Relaxed structures from a DFT study of Rh(acac)(cod) adsorbed on Rh(111) precovered with 2.5 CH3 per nm²

They can include metastable forms and reference structures, such as a clean host or a free molecule. Learned potentials proposed many of the starting structures, and made any amorphous part.

A slab (C17H31O2Rh101), relaxed in rev-vdW-DF2 with the first 50 atoms held:
151
Lattice="13.4753 0 0 -6.7377 11.67 0 0 0 27.5" pbc="T T F"
Rh 0 1.556 6
Rh 2.695 1.556 6
Rh 5.39 1.556 6
Rh 8.085 1.556 6
Rh 10.78 1.556 6
Rh -1.347 3.89 6
Rh 1.348 3.89 6
Rh 4.043 3.89 6
Rh 6.738 3.89 6
Rh 9.433 3.89 6
Rh -2.695 6.224 6
Rh 0 6.224 6
Rh 2.695 6.224 6
Rh 5.39 6.224 6
Rh 8.085 6.224 6
Rh -4.043 8.558 6
Rh -1.347 8.558 6
Rh 1.348 8.558 6
Rh 4.043 8.558 6
Rh 6.738 8.558 6
Rh -5.39 10.892 6
Rh -2.695 10.892 6
Rh 0 10.892 6
Rh 2.695 10.892 6
Rh 5.39 10.892 6
Rh 1.348 0.778 8.2
Rh 4.043 0.778 8.2
Rh 6.738 0.778 8.2
Rh 9.433 0.778 8.2
Rh 12.128 0.778 8.2
Rh 0 3.112 8.2
Rh 2.695 3.112 8.2
Rh 5.39 3.112 8.2
Rh 8.085 3.112 8.2
Rh 10.78 3.112 8.2
Rh -1.347 5.446 8.2
Rh 1.348 5.446 8.2
Rh 4.043 5.446 8.2
Rh 6.738 5.446 8.2
Rh 9.433 5.446 8.2
Rh -2.695 7.78 8.2
Rh 0 7.78 8.2
Rh 2.695 7.78 8.2
Rh 5.39 7.78 8.2
Rh 8.085 7.78 8.2
Rh -4.043 10.114 8.2
Rh -1.347 10.114 8.2
Rh 1.348 10.114 8.2
Rh 4.043 10.114 8.2
Rh 6.738 10.114 8.2
Rh 8.084 0.002 10.341
Rh 2.696 4.664 10.348
Rh -4.042 11.661 10.348
Rh 5.386 0.002 10.367
Rh 10.779 0.008 10.366
Rh -1.342 2.328 10.391
Rh 1.348 2.336 10.363
Rh 4.045 2.319 10.384
Rh 6.73 2.328 10.37
Rh 9.442 2.331 10.368
Rh -2.69 4.67 10.355
Rh 0.002 4.68 10.372
Rh 5.39 4.669 10.356
Rh 8.089 4.666 10.362
Rh -4.04 7.013 10.376
Rh -1.339 7.001 10.356
Rh 1.342 7.009 10.367
Rh 4.021 7.002 10.4
Rh 6.73 7 10.363
Rh -2.697 9.326 10.376
Rh 0.007 9.332 10.372
Rh 2.682 9.335 10.375
Rh 5.362 9.321 10.397
Rh 8.086 9.332 10.386
Rh 6.734 11.66 10.356
Rh 8.09 1.566 12.51
Rh -1.344 3.905 12.528
Rh 1.353 3.874 12.509
Rh 4.071 3.855 12.512
Rh 6.754 3.89 12.518
Rh 9.442 3.898 12.523
Rh 2.717 6.145 12.529
Rh -2.673 6.216 12.523
Rh 8.093 6.215 12.531
Rh -1.352 8.554 12.509
Rh 6.742 8.553 12.522
Rh -2.677 10.874 12.512
Rh 0.003 10.903 12.503
Rh 2.7 10.941 12.506
Rh 5.368 10.88 12.519
Rh 2.713 1.542 12.56
Rh -0.009 1.551 12.557
Rh 5.403 6.215 12.566
Rh 4.039 8.554 12.616
Rh -5.39 10.87 12.561
Rh 5.404 1.535 12.68
Rh 10.788 1.573 12.669
Rh 0.039 6.225 12.673
Rh -4.035 8.551 12.672
Rh 1.337 8.614 12.683
C 1.346 0.762 14.219
O 2.152 5.783 14.507
H 0.452 1.292 14.638
H 2.243 1.277 14.647
C 0.922 6.425 14.624
C 5.459 1.241 14.746
C 0.961 7.895 14.695
O 3.409 8.427 14.672
C 2.091 8.794 14.718
H -5.404 11.402 14.658
C 10.82 1.633 14.754
H 4.674 3.946 14.828
H 7.502 6.231 14.793
C -3.937 8.631 14.753
H 5.399 0.168 14.992
H 2.601 10.884 14.978
H 11.319 0.727 15.134
H 6.401 1.655 15.137
H 9.784 1.675 15.122
H 11.364 2.53 15.087
H -3.551 7.668 15.121
H 0.041 8.333 15.099
H -3.265 9.446 15.065
H 4.604 1.765 15.2
H 6.952 4.074 15.226
H 6.124 8.125 15.184
H -4.947 8.805 15.154
Rh 4 6.513 15.255
H 0.89 10.498 15.348
H -0.062 4.658 15.389
C 1.922 10.126 15.411
C 0.028 5.727 15.633
H -0.978 6.171 15.647
C 4.931 4.632 15.653
C 6.985 6.165 15.777
C 5.923 7.239 15.805
C 6.421 4.737 15.936
H 2.94 4.381 16.372
H 7.765 6.371 16.535
H 2.201 10.01 16.475
C 3.896 4.875 16.581
H 0.473 5.822 16.642
H 6.631 4.339 16.944
C 5.024 7.386 16.888
H 4.55 8.366 17.022
C 4.065 5.346 18.007
C 5.083 6.491 18.117
H 6.101 6.09 18.231
H 3.082 5.696 18.363
H 4.345 4.498 18.662
H 4.88 7.087 19.019

A slab (C17H31O2Rh101), relaxed in rev-vdW-DF2 with the first 50 atoms held:
151
Lattice="13.4753 0 0 -6.7377 11.67 0 0 0 27.5" pbc="T T F"
Rh 0 1.556 6
Rh 2.695 1.556 6
Rh 5.39 1.556 6
Rh 8.085 1.556 6
Rh 10.78 1.556 6
Rh -1.347 3.89 6
Rh 1.348 3.89 6
Rh 4.043 3.89 6
Rh 6.738 3.89 6
Rh 9.433 3.89 6
Rh -2.695 6.224 6
Rh 0 6.224 6
Rh 2.695 6.224 6
Rh 5.39 6.224 6
Rh 8.085 6.224 6
Rh -4.043 8.558 6
Rh -1.347 8.558 6
Rh 1.348 8.558 6
Rh 4.043 8.558 6
Rh 6.738 8.558 6
Rh -5.39 10.892 6
Rh -2.695 10.892 6
Rh 0 10.892 6
Rh 2.695 10.892 6
Rh 5.39 10.892 6
Rh 1.348 0.778 8.2
Rh 4.043 0.778 8.2
Rh 6.738 0.778 8.2
Rh 9.433 0.778 8.2
Rh 12.128 0.778 8.2
Rh 0 3.112 8.2
Rh 2.695 3.112 8.2
Rh 5.39 3.112 8.2
Rh 8.085 3.112 8.2
Rh 10.78 3.112 8.2
Rh -1.347 5.446 8.2
Rh 1.348 5.446 8.2
Rh 4.043 5.446 8.2
Rh 6.738 5.446 8.2
Rh 9.433 5.446 8.2
Rh -2.695 7.78 8.2
Rh 0 7.78 8.2
Rh 2.695 7.78 8.2
Rh 5.39 7.78 8.2
Rh 8.085 7.78 8.2
Rh -4.043 10.114 8.2
Rh -1.347 10.114 8.2
Rh 1.348 10.114 8.2
Rh 4.043 10.114 8.2
Rh 6.738 10.114 8.2
Rh 5.397 0.002 10.363
Rh 13.473 0.001 10.356
Rh -1.351 2.34 10.376
Rh 1.348 2.333 10.355
Rh 4.045 2.331 10.354
Rh 6.74 2.341 10.379
Rh 9.432 2.33 10.353
Rh -2.695 4.668 10.356
Rh -0.002 4.67 10.356
Rh 2.696 4.669 10.354
Rh 5.391 4.669 10.357
Rh 8.086 4.668 10.357
Rh -1.349 7.012 10.376
Rh 1.342 7.001 10.375
Rh 4.048 7.001 10.374
Rh 6.739 7.001 10.359
Rh 9.432 6.992 10.394
Rh -5.387 9.333 10.354
Rh -2.695 9.333 10.36
Rh 0.003 9.338 10.357
Rh 2.694 9.343 10.372
Rh 5.388 9.337 10.352
Rh -4.031 11.663 10.374
Rh 1.347 11.664 10.387
Rh 4.032 11.668 10.373
Rh 0.002 1.55 12.521
Rh 2.695 1.552 12.529
Rh 5.386 1.585 12.526
Rh 8.091 1.553 12.53
Rh 10.786 1.562 12.533
Rh 1.373 3.877 12.526
Rh 4.017 3.87 12.522
Rh 9.432 3.859 12.521
Rh 2.702 6.218 12.527
Rh -4.072 8.55 12.528
Rh 1.369 8.54 12.524
Rh 4.052 8.552 12.521
Rh 6.738 8.595 12.522
Rh -5.391 10.894 12.528
Rh 5.4 10.894 12.521
Rh -1.34 3.87 12.57
Rh 6.735 3.874 12.565
Rh -2.709 6.229 12.568
Rh 0.023 6.228 12.566
Rh 5.376 6.23 12.568
Rh 8.096 6.231 12.569
Rh -1.345 8.575 12.563
Rh -2.713 10.903 12.57
Rh 0.018 10.9 12.562
Rh 2.712 10.884 12.661
C -1.323 5.41 14.163
C 6.689 5.469 14.198
C -1.372 10.122 14.218
H -1.304 4.382 14.649
H 6.687 4.429 14.619
H -2.235 5.915 14.588
H -0.443 5.949 14.613
H 5.799 5.989 14.644
H 7.596 5.981 14.617
H -2.277 10.638 14.638
H -0.485 10.661 14.638
H -1.364 9.096 14.669
C 2.889 10.736 14.734
H 1.399 3.951 14.937
H 1.739 1.644 14.966
H 8.184 1.865 14.996
H 3.499 9.86 15.002
H 3.36 11.655 15.114
H 1.878 10.622 15.156
H -0.581 1.289 15.273
C 1.407 2.039 15.948
C 1.598 3.561 15.964
C 8.168 2.124 16.078
C -0.049 1.659 16.164
H 2.651 3.836 16.172
O 10.489 2.406 16.346
H 7.21 2.611 16.297
H -3.47 7.323 16.31
C 9.351 2.998 16.391
H 8.246 1.177 16.631
H 8.105 4.706 16.642
H 2.044 1.548 16.7
C 9.137 4.358 16.683
H 0.452 5.311 16.683
Rh -1.224 3.267 16.939
C 0.648 4.256 16.911
C 10.104 5.312 17.038
O -2.123 5.088 17.228
C -3.79 6.753 17.2
H 8.599 6.864 17.301
H 11.991 0.694 17.429
C -0.582 1.316 17.422
H -3.285 7.195 18.07
C 0.356 3.831 18.226
H 2.033 2.504 18.517
C 0.185 1.347 18.727
H 0.832 0.453 18.819
C 1.012 2.638 18.906
H -0.066 4.586 18.898
H -0.551 1.276 19.544
H 1.122 2.851 19.98

A slab (C4H12Rh100), relaxed in rev-vdW-DF2 with the first 50 atoms held:
116
Lattice="13.4753 0 0 -6.7377 11.67 0 0 0 27.5" pbc="T T F"
Rh 0 1.556 6
Rh 2.695 1.556 6
Rh 5.39 1.556 6
Rh 8.085 1.556 6
Rh 10.78 1.556 6
Rh -1.347 3.89 6
Rh 1.348 3.89 6
Rh 4.043 3.89 6
Rh 6.738 3.89 6
Rh 9.433 3.89 6
Rh -2.695 6.224 6
Rh 0 6.224 6
Rh 2.695 6.224 6
Rh 5.39 6.224 6
Rh 8.085 6.224 6
Rh -4.043 8.558 6
Rh -1.347 8.558 6
Rh 1.348 8.558 6
Rh 4.043 8.558 6
Rh 6.738 8.558 6
Rh -5.39 10.892 6
Rh -2.695 10.892 6
Rh 0 10.892 6
Rh 2.695 10.892 6
Rh 5.39 10.892 6
Rh 1.348 0.778 8.2
Rh 4.043 0.778 8.2
Rh 6.738 0.778 8.2
Rh 9.433 0.778 8.2
Rh 12.128 0.778 8.2
Rh 0 3.112 8.2
Rh 2.695 3.112 8.2
Rh 5.39 3.112 8.2
Rh 8.085 3.112 8.2
Rh 10.78 3.112 8.2
Rh -1.347 5.446 8.2
Rh 1.348 5.446 8.2
Rh 4.043 5.446 8.2
Rh 6.738 5.446 8.2
Rh 9.433 5.446 8.2
Rh -2.695 7.78 8.2
Rh 0 7.78 8.2
Rh 2.695 7.78 8.2
Rh 5.39 7.78 8.2
Rh 8.085 7.78 8.2
Rh -4.043 10.114 8.2
Rh -1.347 10.114 8.2
Rh 1.348 10.114 8.2
Rh 4.043 10.114 8.2
Rh 6.738 10.114 8.2
Rh 2.691 0.005 10.373
Rh 8.092 0.005 10.362
Rh 10.79 -0.001 10.372
Rh -1.344 2.332 10.357
Rh 1.354 2.324 10.372
Rh 4.035 2.328 10.372
Rh 6.737 2.334 10.358
Rh 9.436 2.34 10.375
Rh -0.002 4.662 10.363
Rh 2.696 4.664 10.358
Rh 5.394 4.664 10.363
Rh 8.097 4.666 10.373
Rh 10.771 4.666 10.375
Rh -4.043 7.008 10.369
Rh -1.353 6.998 10.36
Rh 1.348 7.002 10.357
Rh 4.047 7.005 10.36
Rh 6.741 7.003 10.361
Rh -5.381 9.336 10.37
Rh -2.705 9.335 10.374
Rh -0.005 9.336 10.36
Rh 2.699 9.339 10.357
Rh 5.396 9.347 10.376
Rh -1.351 11.667 10.358
Rh 6.734 11.663 10.372
Rh 8.081 1.55 12.529
Rh 0.001 1.563 12.521
Rh 5.398 1.554 12.524
Rh 10.784 1.554 12.522
Rh -1.339 3.892 12.525
Rh 1.353 3.897 12.527
Rh 4.047 3.896 12.527
Rh 6.737 3.886 12.527
Rh -2.686 6.225 12.523
Rh 0.01 6.223 12.528
Rh 2.698 6.225 12.528
Rh 5.389 6.218 12.53
Rh 8.082 6.22 12.523
Rh 6.735 8.546 12.52
Rh -1.336 8.557 12.525
Rh 1.349 8.555 12.528
Rh 4.039 8.55 12.528
Rh -5.388 10.889 12.515
Rh -2.682 10.892 12.521
Rh 0.01 10.89 12.529
Rh 2.694 10.885 12.527
Rh 2.7 1.554 12.662
Rh 9.437 3.885 12.663
Rh -4.039 8.553 12.66
Rh 5.393 10.892 12.663
C 2.68 1.465 14.743
C 9.468 3.898 14.746
C -4.061 8.564 14.743
C 5.489 10.899 14.743
H 12.315 0.269 15.093
H 1.795 0.902 15.074
H 3.598 0.967 15.089
H 2.639 2.495 15.127
H 10.28 3.244 15.095
H 8.498 3.529 15.11
H 9.637 4.929 15.091
H 8.531 8.011 15.094
H -3.141 8.082 15.107
H -4.102 9.607 15.092
H 6.362 10.314 15.071
H 4.565 10.445 15.128
